Relaxed structures from a DFT study of the etch step (*O)(*Si)(*SiCl)SiCl + HCl(g) → (*O)(*SiCl)SiCl2 + *SiH (HCl breaking the Si-Si back bond; O inserted in one of its back bonds) on Si(100)-(2×1), with one Cl on each dimer atom

They can include metastable forms, forms that only their symmetry keeps from distorting, and reference structures, such as a clean host or a free molecule. Many lattices were held, and may come from another functional. Learned potentials proposed many of the starting structures, and made any amorphous part.

A slab (9 Cl, 17 H, 1 O and 56 Si atoms), relaxed in r2SCAN+rVV10 with the first 32 atoms held:
83
Lattice="10.8715 0 0 0 10.8715 0 0 0 27.5" pbc="T T F"
H 0.805 0.805 6.004
H 6.24 0.804 6
H 1.913 1.913 6.004
H 7.35 1.914 6
H 3.523 3.523 6.004
H 8.958 3.522 6
H 4.63 4.63 6.004
H 10.068 4.632 6
H 0.804 6.24 6
H 6.241 6.241 6.004
H 1.914 7.35 6
H 7.348 7.348 6.004
H 3.522 8.958 6
H 8.959 8.959 6.004
H 4.632 10.068 6
H 10.066 10.066 6.004
Si 0 0 6.927
Si 5.436 0 6.927
Si 2.718 2.718 6.927
Si 8.154 2.718 6.927
Si 0 5.436 6.927
Si 5.436 5.436 6.927
Si 2.718 8.154 6.927
Si 8.154 8.154 6.927
Si 4.077 1.359 8.286
Si 9.513 1.359 8.286
Si 1.359 4.077 8.286
Si 6.795 4.077 8.286
Si 4.077 6.795 8.286
Si 9.513 6.795 8.286
Si 1.359 9.513 8.286
Si 6.795 9.513 8.286
Si 8.137 0.017 9.64
Si 5.445 2.708 9.641
Si 10.861 2.727 9.635
Si 8.166 5.42 9.628
Si 2.697 5.466 9.642
Si 0.038 8.124 9.642
Si 5.403 8.178 9.641
Si 2.736 10.849 9.656
Si 1.366 1.367 10.948
Si 4.081 4.107 10.93
Si 6.787 6.8 10.909
Si 9.541 9.514 10.911
Si 9.509 4.071 11.026
Si 6.771 1.348 11.051
Si 1.379 6.8 11.094
Si 4.049 9.481 11.095
Si 8.156 8.165 12.206
Si 2.709 2.775 12.258
Si 5.445 5.458 12.261
Si 0.038 10.835 12.267
Si 8.157 2.706 12.4
Si 10.847 5.434 12.42
Si 5.397 -0.001 12.452
Si 2.725 8.125 12.566
Si 9.518 1.249 13.648
Si 3.98 1.437 13.699
Si 1.264 3.953 13.713
Si 6.771 4.12 13.658
Si 9.45 6.86 13.668
Si 6.861 9.47 13.669
Si 4.226 6.738 13.83
Si 1.303 9.564 13.835
Si 0.366 2.162 14.89
Si 5.074 3.115 14.916
Si 7.706 5.888 14.888
Si 6.085 7.658 14.897
Si 10.281 8.656 14.927
Si 8.62 10.378 14.886
Si 2.174 0.58 14.964
O 2.039 4.73 14.951
Si 3.62 4.976 15.287
Cl 2.523 8.058 16.505
Cl 5.792 2.375 16.695
H 3.794 8.223 16.739
Cl 8.24 0.023 16.836
Cl 10.765 2.771 16.794
Cl 8.128 5.335 16.82
Cl 10.36 8.12 16.915
Cl 5.861 8.226 16.899
Cl 2.692 0.456 16.951
Cl 3.85 5.215 17.303

A slab (9 Cl, 17 H, 1 O and 56 Si atoms), relaxed in r2SCAN+rVV10 with the first 32 atoms held:
83
Lattice="10.8715 0 0 0 10.8715 0 0 0 27.5" pbc="T T F"
H 0.805 0.805 6.004
H 6.24 0.804 6
H 1.913 1.913 6.004
H 7.35 1.914 6
H 3.523 3.523 6.004
H 8.958 3.522 6
H 4.63 4.63 6.004
H 10.068 4.632 6
H 0.804 6.24 6
H 6.241 6.241 6.004
H 1.914 7.35 6
H 7.348 7.348 6.004
H 3.522 8.958 6
H 8.959 8.959 6.004
H 4.632 10.068 6
H 10.066 10.066 6.004
Si 0 0 6.927
Si 5.436 0 6.927
Si 2.718 2.718 6.927
Si 8.154 2.718 6.927
Si 0 5.436 6.927
Si 5.436 5.436 6.927
Si 2.718 8.154 6.927
Si 8.154 8.154 6.927
Si 4.077 1.359 8.286
Si 9.513 1.359 8.286
Si 1.359 4.077 8.286
Si 6.795 4.077 8.286
Si 4.077 6.795 8.286
Si 9.513 6.795 8.286
Si 1.359 9.513 8.286
Si 6.795 9.513 8.286
Si 8.13 0.023 9.64
Si 5.45 2.705 9.645
Si 10.855 2.734 9.634
Si 8.163 5.418 9.63
Si 2.7 5.456 9.642
Si 0.034 8.123 9.638
Si 5.413 8.177 9.644
Si 2.739 10.851 9.652
Si 1.369 1.377 10.935
Si 4.085 4.097 10.936
Si 6.796 6.798 10.921
Si 9.526 9.511 10.899
Si 9.488 4.059 11.035
Si 6.779 1.359 11.069
Si 1.365 6.781 11.081
Si 4.075 9.504 11.089
Si 8.166 8.164 12.223
Si 0.012 10.86 12.226
Si 2.717 2.759 12.267
Si 5.455 5.444 12.266
Si 10.823 5.418 12.418
Si 5.421 0.016 12.482
Si 8.153 2.705 12.454
Si 2.733 8.125 12.496
Si 9.529 1.225 13.69
Si 3.998 1.455 13.741
Si 1.243 3.927 13.693
Si 6.767 4.144 13.723
Si 9.452 6.857 13.694
Si 6.886 9.47 13.693
Si 1.309 9.573 13.706
Si 4.224 6.768 13.771
Si 2.196 0.5 14.934
Si 0.409 2.12 14.911
O 1.992 4.772 14.897
Si 7.678 5.951 14.939
Si 6.018 7.707 14.925
Si 10.4 8.628 14.91
Si 8.674 10.318 14.933
Si 5.031 3.182 14.98
Si 3.554 5.068 15.255
Cl 5.67 2.5 16.813
Cl 10.846 2.736 16.821
Cl 0.068 8.097 16.823
Cl 5.562 8.34 16.833
Cl 2.68 0.013 16.87
Cl 8.161 5.463 16.875
Cl 8.262 10.818 16.881
Cl 3.606 5.536 17.244
H 3.006 7.912 18.364
Cl 2.819 8.387 19.54

A slab (9 Cl, 17 H, 1 O and 56 Si atoms), relaxed in r2SCAN+rVV10 with the first 32 atoms held:
83
Lattice="10.8715 0 0 0 10.8715 0 0 0 27.5" pbc="T T F"
H 0.805 0.805 6.004
H 6.24 0.804 6
H 1.913 1.913 6.004
H 7.35 1.914 6
H 3.523 3.523 6.004
H 8.958 3.522 6
H 4.63 4.63 6.004
H 10.068 4.632 6
H 0.804 6.24 6
H 6.241 6.241 6.004
H 1.914 7.35 6
H 7.348 7.348 6.004
H 3.522 8.958 6
H 8.959 8.959 6.004
H 4.632 10.068 6
H 10.066 10.066 6.004
Si 0 0 6.927
Si 5.436 0 6.927
Si 2.718 2.718 6.927
Si 8.154 2.718 6.927
Si 0 5.436 6.927
Si 5.436 5.436 6.927
Si 2.718 8.154 6.927
Si 8.154 8.154 6.927
Si 4.077 1.359 8.286
Si 9.513 1.359 8.286
Si 1.359 4.077 8.286
Si 6.795 4.077 8.286
Si 4.077 6.795 8.286
Si 9.513 6.795 8.286
Si 1.359 9.513 8.286
Si 6.795 9.513 8.286
Si 8.13 0.023 9.641
Si 5.45 2.705 9.645
Si 10.856 2.733 9.634
Si 8.164 5.417 9.63
Si 2.7 5.456 9.642
Si 0.034 8.123 9.639
Si 5.412 8.177 9.644
Si 2.739 10.851 9.653
Si 1.369 1.377 10.935
Si 4.084 4.096 10.937
Si 6.795 6.797 10.92
Si 9.526 9.511 10.9
Si 9.489 4.059 11.036
Si 6.779 1.358 11.069
Si 1.366 6.78 11.082
Si 4.075 9.503 11.09
Si 8.165 8.163 12.222
Si 0.013 10.859 12.227
Si 2.717 2.759 12.269
Si 5.453 5.444 12.265
Si 10.824 5.417 12.42
Si 5.421 0.014 12.482
Si 8.153 2.705 12.453
Si 2.734 8.124 12.497
Si 9.528 1.225 13.689
Si 3.997 1.453 13.742
Si 1.243 3.926 13.697
Si 6.766 4.143 13.72
Si 9.451 6.856 13.693
Si 6.885 9.467 13.693
Si 1.309 9.569 13.708
Si 4.225 6.765 13.774
Si 2.195 0.497 14.937
Si 0.408 2.118 14.911
O 1.991 4.769 14.904
Si 7.676 5.95 14.936
Si 6.017 7.707 14.93
Si 10.397 8.626 14.91
Si 8.673 10.317 14.932
Si 5.029 3.181 14.977
Si 3.554 5.067 15.259
Cl 5.672 2.49 16.807
Cl 10.846 2.73 16.825
Cl 0.061 8.093 16.821
Cl 5.563 8.339 16.833
Cl 2.685 0.016 16.874
Cl 8.162 5.454 16.872
Cl 8.268 10.818 16.882
Cl 3.612 5.541 17.243
Cl 2.739 8.429 19.607
H 3.069 7.225 19.88

A slab (9 Cl, 17 H, 1 O and 56 Si atoms), relaxed in r2SCAN+rVV10 with the first 32 atoms held:
83
Lattice="10.8715 0 0 0 10.8715 0 0 0 27.5" pbc="T T F"
H 0.805 0.805 6.004
H 6.24 0.804 6
H 1.913 1.913 6.004
H 7.35 1.914 6
H 3.523 3.523 6.004
H 8.958 3.522 6
H 4.63 4.63 6.004
H 10.068 4.632 6
H 0.804 6.24 6
H 6.241 6.241 6.004
H 7.348 7.348 6.004
H 1.914 7.35 6
H 3.522 8.958 6
H 8.959 8.959 6.004
H 4.632 10.068 6
H 10.066 10.066 6.004
Si 0 0 6.927
Si 5.436 0 6.927
Si 2.718 2.718 6.927
Si 8.154 2.718 6.927
Si 0 5.436 6.927
Si 5.436 5.436 6.927
Si 2.718 8.154 6.927
Si 8.154 8.154 6.927
Si 4.077 1.359 8.286
Si 9.513 1.359 8.286
Si 1.359 4.077 8.286
Si 6.795 4.077 8.286
Si 4.077 6.795 8.286
Si 9.513 6.795 8.286
Si 1.359 9.513 8.286
Si 6.795 9.513 8.286
Si 2.729 0.01 9.632
Si 8.122 0.026 9.638
Si 5.445 2.706 9.648
Si 10.856 2.738 9.646
Si 2.696 5.449 9.645
Si 0.032 8.111 9.634
Si 5.424 8.168 9.627
Si 8.187 5.405 9.657
Si 4.062 4.076 10.948
Si 6.783 6.778 10.924
Si 9.509 9.492 10.877
Si 1.362 1.382 10.952
Si 4.101 9.553 11.006
Si 6.784 1.373 11.075
Si 9.537 4.06 11.104
Si 1.366 6.775 11.086
Si 8.169 8.134 12.209
Si 10.837 10.858 12.195
Si 2.73 2.729 12.32
Si 5.399 5.453 12.27
Si 2.742 8.225 12.36
Si 8.131 2.723 12.487
Si 0.047 5.388 12.535
Si 5.443 10.86 12.461
Si 1.281 9.56 13.624
Si 9.494 1.193 13.688
Si 6.693 4.159 13.738
Si 9.425 6.806 13.688
Si 4.167 6.906 13.65
Si 6.902 9.442 13.685
Si 3.995 1.357 13.751
Si 1.353 3.863 13.865
H 3.233 6.123 14.472
Si 10.423 8.559 14.847
Si 2.161 0.407 14.942
Si 0.354 2.052 14.942
Si 5.958 7.728 14.922
Si 8.714 10.246 14.941
Si 5.165 2.933 15.042
Si 7.613 5.961 14.953
O 2.209 4.441 15.176
Si 3.445 4.076 16.178
Cl 6.269 1.97 16.493
Cl 0.128 7.94 16.725
Cl 10.5 2.66 16.77
Cl 5.609 8.504 16.797
Cl 2.65 10.482 16.773
Cl 8.071 5.499 16.903
Cl 8.5 10.54 16.966
Cl 4.029 5.754 17.161
Cl 2.862 2.806 17.656
